Relaxed surfaces of Ti8O15 (C2/m)

Miller indices refer to the conventional cell with roughly a = 17.4 Å, b = 3.8 Å, c = 12.2 Å, beta = 135.2°. A slab's termination, or an adsorbate's site, needn't be the most stable one. Unless it was free, the lattice is the bulk crystal's, which may come from another functional.

A (311) slab (75 O and 40 Ti atoms), relaxed in r2SCAN:
115
Lattice="10.2505 0 0 -5.0551 11.6821 0 0 0 28.293" pbc="T T F"
O 0.04 5 7.434
O 7.372 5.465 8.052
Ti -1.331 4.704 8.578
Ti 1.27 5.518 8.743
Ti 4.564 9.188 8.701
Ti 6.57 6.921 8.82
O 2.17 4.099 9.221
O 4.806 7.341 9.179
O 5.645 10.527 9.181
O 8.92 3.051 9.347
O -2.634 8.236 9.411
O 2.884 9.438 9.422
O 3.94 2.043 9.549
O 2.022 6.903 9.616
O 0.926 11.56 9.572
O 1.034 1.488 9.659
O -1.923 10.97 9.698
O -0.29 5.702 9.82
O 0.072 8.779 9.802
Ti 2.439 2.65 10.318
Ti 4.483 0.486 10.363
Ti 1.404 9.991 10.403
Ti -3.62 11.418 10.405
Ti 3.523 7.784 10.636
Ti -1.63 9.144 10.642
Ti -0.5 2.13 10.69
Ti 0.401 7.147 11.05
O 10.051 0.277 11.588
O 2.708 1.001 11.575
O 0.629 3.182 11.559
O 4.081 6.213 11.645
O -3.261 9.908 11.642
O -0.288 10.513 11.647
O 1.8 8.331 11.731
O -1.13 7.763 11.758
O 8.172 1.998 11.873
O 6.039 4.128 11.892
O 5.283 1.344 11.992
O 3.12 3.54 11.97
O 4.296 8.898 11.989
O 2.272 10.869 12.024
O 0.934 5.835 12.256
Ti 4.443 4.861 12.649
Ti 6.562 2.657 12.71
Ti 8.658 0.368 12.816
Ti 1.446 4.333 12.955
Ti 5.768 9.588 13.008
Ti 3.536 1.817 13.065
Ti 0.571 11.22 13.188
Ti 2.657 9.096 13.283
O 4.891 2.958 13.926
O 6.283 8.135 13.888
O 4.028 10.358 13.946
O 6.943 0.831 13.952
O 2.876 4.981 14.016
O 4.02 0.195 14.051
O 2.052 2.088 14.147
O 1.133 9.791 14.079
O 0.083 3.981 14.242
O -2.084 6.068 14.214
O 7.411 3.345 14.341
O 5.27 5.5 14.347
O -3.828 10.877 14.277
O 9.463 1.218 14.367
O 3.016 7.723 14.405
Ti 6.642 6.762 15.01
Ti -1.522 4.638 15.105
Ti 0.568 2.359 15.228
Ti 3.53 6.27 15.285
Ti -2.398 11.525 15.338
Ti 5.696 3.808 15.477
Ti 7.792 1.519 15.583
Ti 4.856 10.997 15.644
O -1.885 10.023 16.037
O 0.983 0.636 16.323
O -1.179 2.832 16.301
O 7.027 4.99 16.269
O 5.003 6.96 16.304
O 8.315 0.048 16.401
O 6.181 2.178 16.42
O 0.178 8.095 16.535
O -0.664 5.345 16.646
O -2.752 7.527 16.562
O 5.218 9.645 16.648
O 3.475 0.994 16.734
O 1.396 3.175 16.718
O 4.303 3.899 16.705
O 2.309 5.95 16.651
Ti -1.353 8.711 17.243
Ti 4.604 2.046 17.603
Ti 0.678 6.714 17.651
Ti 5.776 8.074 17.657
Ti -0.38 3.69 17.93
Ti 2.668 4.44 17.888
Ti -2.356 5.867 17.89
Ti 1.665 1.526 17.975
O -1.024 7.079 18.491
O -0.661 10.156 18.473
O 3.07 2.688 18.634
O 0.972 4.889 18.595
O 0.163 2.133 18.744
O 8.373 4.298 18.721
O -2.974 8.955 18.677
O 5.434 1.125 18.946
O 6.415 6.42 18.871
O 1.683 7.622 18.882
O 1.933 0.077 19.072
O 3.654 5.331 19.112
O 4.493 8.518 19.114
Ti 2.729 8.937 19.473
Ti 4.735 6.67 19.592
Ti -2.222 10.34 19.55
Ti 0.38 11.154 19.715
O 1.927 10.394 20.241
O -0.991 10.858 20.859

A (40-1) slab (45 O and 24 Ti atoms), relaxed in r2SCAN with the first 28 atoms held:
69
Lattice="3.7445 0 0 -1.8722 19.343 0 0 0 27.586" pbc="T T F"
Ti 0 17.794 11.519
O 1.872 6.843 11.792
O 0 5.037 11.934
O 0 15.612 11.863
Ti 0 13.43 12.206
Ti 1.872 4.685 12.403
O 1.872 2.932 12.516
O 0 11.556 12.462
O 1.872 13.551 12.63
Ti 0 9.869 12.862
O 1.872 9.459 13.29
O 0 7.561 13.423
O 0 17.959 13.455
Ti 0 15.99 13.738
Ti 1.872 7.428 13.848
O 1.872 5.459 14.131
O 1.872 15.857 14.163
O 0 13.959 14.296
Ti 1.872 13.549 14.724
O 0 9.867 14.956
O 1.872 1.142 15.07
O 1.872 11.862 15.124
Ti 0 18.733 15.182
Ti 1.872 9.988 15.38
O 1.872 7.806 15.723
O 1.872 18.381 15.652
O 0 16.574 15.794
Ti 1.872 5.624 16.066
O 1.872 16.594 7.344
O 0 14.417 7.795
Ti 1.872 14.903 7.77
O 1.872 19.175 8.395
Ti 0 1.596 8.635
O 1.872 2.007 8.608
Ti 1.872 17.504 9.033
O 0 17.189 9.429
O 0 6.4 9.66
O 1.872 15.395 9.654
Ti 0 15.009 9.826
Ti 0 4.666 10.062
O 1.872 4.271 10.2
O 0 2.433 10.375
O 0 13.319 10.386
Ti 1.872 2.047 10.835
O 1.872 17.708 11.06
O 1.872 0.321 11.175
O 0 9.002 11.18
Ti 0 7.259 11.325
O 1.872 3.751 16.225
Ti 1.872 16.214 16.278
O 1.872 14.445 16.376
O 0 5.647 16.533
Ti 1.872 2.077 16.647
O 0 1.714 17.106
O 1.872 10.029 17.202
O 0 19.115 17.27
Ti 1.872 8.322 17.74
Ti 1.872 18.799 17.79
O 0 7.935 17.943
O 1.872 17.021 17.95
O 1.872 6.084 18.165
Ti 0 5.668 18.606
O 1.872 2.276 18.669
Ti 0 2.16 18.952
O 0 4.054 19.271
O 0 0.377 19.387
Ti 0 8.354 19.823
O 1.872 8.846 19.783
O 0 6.666 20.24

A (111) slab (60 O and 32 Ti atoms), relaxed in r2SCAN:
92
Lattice="8.7767 0 0 1.2752 10.2837 0 0 0 27.7131" pbc="T T F"
O 7.49 3.692 7.153
O 0.934 1.786 7.599
O 3.691 0.181 8.061
Ti 7.928 2.432 8.07
Ti 1.796 0.327 8.518
O 3.684 2.966 8.491
O 7.447 8.95 8.527
O 6.338 1.444 8.815
O 0.928 7.278 8.846
Ti 1.87 2.859 9.028
Ti 5.487 8.788 9.137
Ti 4.473 1.571 9.23
O 10.014 10.093 9.178
O 3.541 8.735 9.33
O 6.04 7.134 9.363
Ti 8.002 7.172 9.48
O 8.77 3.122 9.628
Ti 8.271 10.113 9.701
O 2.384 1.246 10.064
Ti 1.928 8.204 10.162
O 6.082 9.999 10.404
O 8.158 5.636 10.495
O 2.077 3.925 10.741
O 8.555 8.368 10.789
O 4.627 2.21 11.088
O 2.481 6.738 11.053
Ti 8.789 4.182 11.258
O 7.015 0.592 11.499
O 4.663 5.007 11.611
Ti 2.578 2.117 11.795
O 1.875 9.278 11.834
Ti 2.816 5.231 11.947
O 7.199 3.458 12.019
Ti 5.036 0.309 12.294
O 0.778 1.939 12.298
Ti 5.319 3.557 12.359
O 3.226 0.452 12.689
O 0.955 4.866 12.741
Ti 8.832 8.809 12.732
Ti 7.781 1.694 12.855
O 6.969 9.127 12.986
O 3.334 3.358 13.07
Ti 1.385 0.071 13.206
O 5.701 1.702 13.463
O 9.181 7.366 13.56
O 3.047 5.878 13.806
O 9.401 10.244 13.907
O 3.267 8.756 14.153
O 5.472 4.136 14.25
Ti 1.011 5.767 14.508
O 7.839 2.48 14.643
O 5.479 6.995 14.727
Ti 3.392 4.145 14.858
O 1.442 0.972 14.972
O 7.947 5.386 15.025
Ti 3.616 7.313 14.981
Ti 5.854 2.281 15.354
O 1.618 3.9 15.416
Ti 6.137 5.529 15.419
O 3.974 2.38 15.694
Ti 8.357 0.608 15.766
Ti 8.595 3.721 15.918
O 1.796 6.844 15.879
O 6.51 0.831 16.102
O 4.158 5.246 16.214
Ti 2.384 1.656 16.455
O 6.546 3.628 16.625
O 1.19 9.384 16.66
O 3.893 7.754 16.924
O 0.319 1.913 16.972
O 3.014 0.203 17.218
O 6.366 6.123 17.309
O 8.789 4.592 17.649
Ti 1.743 7.918 17.551
Ti 4.177 6.009 18.012
O 2.403 2.716 18.085
Ti 4.446 8.95 18.233
O 6.409 8.988 18.35
O 8.907 7.386 18.383
Ti 6.7 4.268 18.484
O 2.434 6.029 18.535
Ti 6.961 7.334 18.576
Ti 0.527 2.979 18.685
O 4.835 4.394 18.898
O 2.743 8.843 18.867
O 7.489 2.872 19.222
Ti 9.377 5.511 19.195
O 5.001 7.172 19.186
Ti 3.245 3.407 19.643
O 7.482 5.657 19.652
O 1.462 4.053 20.114
O 3.683 2.146 20.56

A (40-5) slab (75 O and 40 Ti atoms), relaxed in r2SCAN with the first 61 atoms held:
115
Lattice="3.7445 0 0 1.8722 31.1958 0 0 0 29.9842" pbc="T T F"
O 1.872 8.281 11.742
Ti 3.744 1.803 11.959
O 1.872 2.242 12.03
O 3.744 20.206 12.137
O 3.744 26.567 12.107
Ti 1.872 19.804 12.317
O 3.744 13.284 12.443
O 0 0 12.599
O 1.872 17.912 12.754
Ti 3.744 11.392 12.88
O 1.872 4.629 13.09
O 1.872 10.99 13.06
O 3.744 28.954 13.167
Ti 1.872 29.393 13.238
Ti 1.872 8.917 13.355
O 3.744 15.796 13.483
O 3.744 22.914 13.455
O 3.744 9.398 13.701
Ti 1.872 16.311 13.765
Ti 3.744 26.926 13.826
O 3.744 2.643 13.89
O 1.872 20.322 14.135
O 1.872 27.44 14.108
Ti 1.872 3.124 14.236
Ti 3.744 13.843 14.353
O 1.872 14.283 14.424
O 1.872 1.051 14.531
O 1.872 7.412 14.5
Ti 3.744 0.649 14.71
O 3.744 25.325 14.837
O 3.744 12.041 14.992
O 1.872 29.952 15.148
Ti 3.744 23.433 15.274
O 1.872 16.67 15.484
O 1.872 23.031 15.454
O 1.872 9.799 15.56
Ti 3.744 10.238 15.632
Ti 1.872 20.958 15.748
O 1.872 3.759 15.849
O 3.744 27.837 15.876
O 3.744 21.439 16.094
Ti 1.872 7.771 16.22
Ti 1.872 28.352 16.158
O 3.744 14.684 16.283
O 3.744 1.167 16.529
O 3.744 8.285 16.502
Ti 1.872 15.165 16.629
Ti 3.744 25.884 16.746
O 1.872 26.324 16.817
O 1.872 13.092 16.924
O 1.872 19.453 16.894
Ti 3.744 12.69 17.104
O 1.872 6.17 17.23
O 3.744 24.082 17.386
O 3.744 10.798 17.541
Ti 1.872 4.278 17.667
O 3.744 3.876 17.847
O 1.872 28.711 17.877
O 1.872 21.84 17.954
Ti 3.744 22.279 18.025
O 1.872 15.8 18.242
O 1.872 26.904 7.275
Ti 3.744 26.618 7.766
O 3.744 24.87 8.044
O 1.872 22.682 8.582
Ti 3.744 23.233 8.896
O 1.872 9.572 9.098
O 3.744 21.144 9.324
O 3.744 27.467 9.391
O 3.744 7.865 9.639
Ti 3.744 9.821 9.574
O 3.744 14.094 9.733
Ti 1.872 20.896 9.668
Ti 1.872 7.595 10.076
O 1.872 19.129 10.272
O 1.872 5.801 10.374
O 3.744 16.94 10.573
O 3.744 23.61 10.601
Ti 1.872 17.323 10.912
O 3.744 3.62 10.987
O 3.744 10.655 11.075
Ti 3.744 28.043 11.072
Ti 3.744 14.834 11.178
O 1.872 28.631 11.297
Ti 1.872 4.251 11.371
O 1.872 21.766 11.41
O 1.872 15.456 11.586
Ti 3.744 22.224 11.892
Ti 3.744 1.858 18.093
O 1.872 8.626 18.398
O 1.872 2.316 18.575
Ti 1.872 19.831 18.613
O 3.744 26.646 18.687
Ti 3.744 9.248 18.807
O 3.744 13.427 18.909
Ti 1.872 27.235 18.913
O 3.744 20.462 18.997
Ti 1.872 6.759 19.072
O 3.744 0.472 19.383
O 3.744 7.142 19.411
O 1.872 18.281 19.611
O 1.872 4.953 19.712
Ti 1.872 16.486 19.909
Ti 1.872 3.185 20.316
O 3.744 9.988 20.251
O 3.744 16.217 20.346
Ti 3.744 14.261 20.41
O 1.872 27.81 20.593
O 3.744 2.938 20.66
O 1.872 14.51 20.886
Ti 3.744 0.849 21.088
O 1.872 1.4 21.403
O 1.872 30.408 21.94
Ti 1.872 28.66 22.218
O 3.744 28.373 22.71
